Relaxed surfaces of RaTiO3 (Pbcm)

Miller indices refer to the conventional cell with roughly a = 5.2 Å, b = 10.7 Å, c = 5.8 Å. A slab's termination, or an adsorbate's site, needn't be the most stable one. Unless it was free, the lattice is the bulk crystal's, which may come from another functional.

A (010) slab (12 O, 4 Ra and 4 Ti atoms), relaxed in r2SCAN:
20
Lattice="5.1871 0 0 0 5.7537 0 0 0 26.92" pbc="T T F"
O 3.035 1.438 8.03
Ra 4.9 4.315 9.073
Ti 2.403 1.438 9.605
O 0.618 1.438 9.677
O 3.081 2.933 10.591
O 3.081 5.697 10.591
O 0.665 4.315 11.725
Ti 2.452 4.315 11.694
Ra 4.825 1.438 12.249
O 3.144 4.315 13.303
O 2.043 1.438 13.617
Ra 0.363 4.315 14.671
Ti 2.735 1.438 15.226
O 4.523 1.438 15.195
O 2.106 0.056 16.329
O 2.106 2.821 16.329
O 4.569 4.315 17.243
Ti 2.785 4.315 17.315
Ra 0.287 1.438 17.847
O 2.153 4.315 18.89
